Relaxed structures from a DFT study of Ag on Cu's site in Cu (Fm-3m)

They can include metastable forms and reference structures, such as a clean host or a free molecule. Learned potentials proposed many of the starting structures, and made any amorphous part.

A periodic cell (AgCu215), relaxed in r2SCAN:
216
Lattice="0 10.7276 10.7276 10.7276 0 10.7276 10.7276 10.7276 0" pbc="T T T"
Ag 0 0 0
Cu 1.833 1.833 0
Cu 3.589 3.589 0
Cu 5.364 5.364 0
Cu 7.139 7.139 0
Cu 8.895 8.895 0
Cu 1.833 0 1.833
Cu 0 1.833 1.833
Cu 3.587 1.795 1.795
Cu 1.795 3.587 1.795
Cu 5.367 3.578 1.79
Cu 3.578 5.367 1.79
Cu 7.15 5.361 1.79
Cu 5.361 7.15 1.79
Cu 8.932 7.141 1.795
Cu 7.141 8.932 1.795
Cu 10.728 8.895 1.833
Cu 8.895 10.728 1.833
Cu 3.589 0 3.589
Cu 1.795 1.795 3.587
Cu 5.367 1.79 3.578
Cu 0 3.589 3.589
Cu 3.579 3.579 3.579
Cu 7.152 3.576 3.576
Cu 1.79 5.367 3.578
Cu 5.364 5.364 3.577
Cu 8.938 5.361 3.578
Cu 7.148 7.148 3.579
Cu 10.728 7.139 3.589
Cu 3.576 7.152 3.576
Cu 5.361 8.938 3.578
Cu 8.932 8.932 3.587
Cu 7.139 10.728 3.589
Cu 10.728 10.728 3.573
Cu 5.364 0 5.364
Cu 3.578 1.79 5.367
Cu 7.15 1.79 5.361
Cu 1.79 3.578 5.367
Cu 5.364 3.577 5.364
Cu 8.938 3.578 5.361
Cu 0 5.364 5.364
Cu 3.577 5.364 5.364
Cu 7.15 5.364 5.364
Cu 10.728 5.364 5.364
Cu 1.79 7.15 5.361
Cu 8.938 7.15 5.367
Cu 12.518 7.15 5.367
Cu 5.364 7.15 5.364
Cu 3.578 8.938 5.361
Cu 7.15 8.938 5.367
Cu 10.728 8.939 5.364
Cu 14.305 8.938 5.367
Cu 5.364 10.728 5.364
Cu 8.939 10.728 5.364
Cu 12.516 10.728 5.364
Cu 7.15 12.518 5.367
Cu 10.728 12.516 5.364
Cu 8.938 14.305 5.367
Cu 7.139 0 7.139
Cu 5.361 1.79 7.15
Cu 8.932 1.795 7.141
Cu 7.148 3.579 7.148
Cu 10.728 3.589 7.139
Cu 1.79 5.361 7.15
Cu 8.938 5.367 7.15
Cu 12.518 5.367 7.15
Cu 0 7.139 7.139
Cu 3.579 7.148 7.148
Cu 1.795 8.932 7.141
Cu 5.367 8.938 7.15
Cu 16.088 8.938 7.15
Cu 3.589 10.728 7.139
Cu 5.367 12.518 7.15
Cu 8.938 16.088 7.15
Cu 3.576 3.576 7.152
Cu 5.364 5.364 7.15
Cu 7.152 7.152 7.152
Cu 10.728 7.152 7.152
Cu 14.303 7.152 7.152
Cu 8.94 8.94 7.152
Cu 12.515 8.94 7.152
Cu 7.152 10.728 7.152
Cu 10.728 10.728 7.151
Cu 14.303 10.728 7.152
Cu 8.94 12.515 7.152
Cu 12.515 12.515 7.152
Cu 7.152 14.303 7.152
Cu 10.728 14.303 7.152
Cu 8.895 0 8.895
Cu 7.141 1.795 8.932
Cu 10.728 1.833 8.895
Cu 5.361 3.578 8.938
Cu 8.932 3.587 8.932
Cu 3.578 5.361 8.938
Cu 7.15 5.367 8.938
Cu 10.728 5.364 8.939
Cu 14.305 5.367 8.938
Cu 1.795 7.141 8.932
Cu 5.367 7.15 8.938
Cu 16.088 7.15 8.938
Cu 8.94 7.152 8.94
Cu 12.515 7.152 8.94
Cu 0 8.895 8.895
Cu 3.587 8.932 8.932
Cu 7.152 8.94 8.94
Cu 10.728 8.94 8.94
Cu 14.303 8.94 8.94
Cu 1.833 10.728 8.895
Cu 5.364 10.728 8.939
Cu 8.94 10.728 8.94
Cu 12.515 10.728 8.94
Cu 16.091 10.728 8.939
Cu 7.152 12.515 8.94
Cu 10.728 12.515 8.94
Cu 14.303 12.515 8.94
Cu 5.367 14.305 8.938
Cu 8.94 14.303 8.94
Cu 12.515 14.303 8.94
Cu 7.15 16.088 8.938
Cu 10.728 16.091 8.939
Cu 8.895 1.833 10.728
Cu 7.139 3.589 10.728
Cu 10.728 3.573 10.728
Cu 5.364 5.364 10.728
Cu 8.939 5.364 10.728
Cu 12.516 5.364 10.728
Cu 3.589 7.139 10.728
Cu 7.152 7.152 10.728
Cu 10.728 7.151 10.728
Cu 14.303 7.152 10.728
Cu 1.833 8.895 10.728
Cu 5.364 8.939 10.728
Cu 8.94 8.94 10.728
Cu 12.515 8.94 10.728
Cu 16.091 8.939 10.728
Cu 3.573 10.728 10.728
Cu 7.151 10.728 10.728
Cu 10.728 10.728 10.728
Cu 14.304 10.728 10.728
Cu 17.882 10.728 10.728
Cu 5.364 12.516 10.728
Cu 8.94 12.515 10.728
Cu 12.515 12.515 10.728
Cu 16.091 12.516 10.728
Cu 7.152 14.303 10.728
Cu 10.728 14.304 10.728
Cu 14.303 14.303 10.728
Cu 8.939 16.091 10.728
Cu 12.516 16.091 10.728
Cu 10.728 17.882 10.728
Cu 7.15 5.367 12.518
Cu 10.728 5.364 12.516
Cu 5.367 7.15 12.518
Cu 8.94 7.152 12.515
Cu 12.515 7.152 12.515
Cu 7.152 8.94 12.515
Cu 10.728 8.94 12.515
Cu 14.303 8.94 12.515
Cu 5.364 10.728 12.516
Cu 8.94 10.728 12.515
Cu 12.515 10.728 12.515
Cu 16.091 10.728 12.516
Cu 7.152 12.515 12.515
Cu 10.728 12.515 12.515
Cu 14.303 12.515 12.515
Cu 17.868 12.523 12.523
Cu 8.94 14.303 12.515
Cu 12.515 14.303 12.515
Cu 16.088 14.305 12.518
Cu 19.66 14.315 12.523
Cu 10.728 16.091 12.516
Cu 14.305 16.088 12.518
Cu 12.523 17.868 12.523
Cu 14.315 19.66 12.523
Cu 8.938 5.367 14.305
Cu 7.152 7.152 14.303
Cu 10.728 7.152 14.303
Cu 5.367 8.938 14.305
Cu 8.94 8.94 14.303
Cu 12.515 8.94 14.303
Cu 7.152 10.728 14.303
Cu 10.728 10.728 14.304
Cu 14.303 10.728 14.303
Cu 8.94 12.515 14.303
Cu 12.515 12.515 14.303
Cu 16.088 12.518 14.305
Cu 19.66 12.523 14.315
Cu 10.728 14.303 14.303
Cu 14.303 14.303 14.303
Cu 17.876 14.307 14.307
Cu 12.518 16.088 14.305
Cu 16.091 16.091 14.305
Cu 14.307 17.876 14.307
Cu 12.523 19.66 14.315
Cu 8.938 7.15 16.088
Cu 7.15 8.938 16.088
Cu 10.728 8.939 16.091
Cu 8.939 10.728 16.091
Cu 12.516 10.728 16.091
Cu 10.728 12.516 16.091
Cu 14.305 12.518 16.088
Cu 12.518 14.305 16.088
Cu 16.091 14.305 16.091
Cu 14.305 16.091 16.091
Cu 17.878 16.091 16.091
Cu 16.091 17.878 16.091
Cu 10.728 10.728 17.882
Cu 12.523 12.523 17.868
Cu 14.307 14.307 17.876
Cu 16.091 16.091 17.878
Cu 17.876 17.876 17.876
Cu 19.66 19.66 17.868
Cu 14.315 12.523 19.66
Cu 12.523 14.315 19.66
Cu 19.66 17.868 19.66
Cu 17.868 19.66 19.66
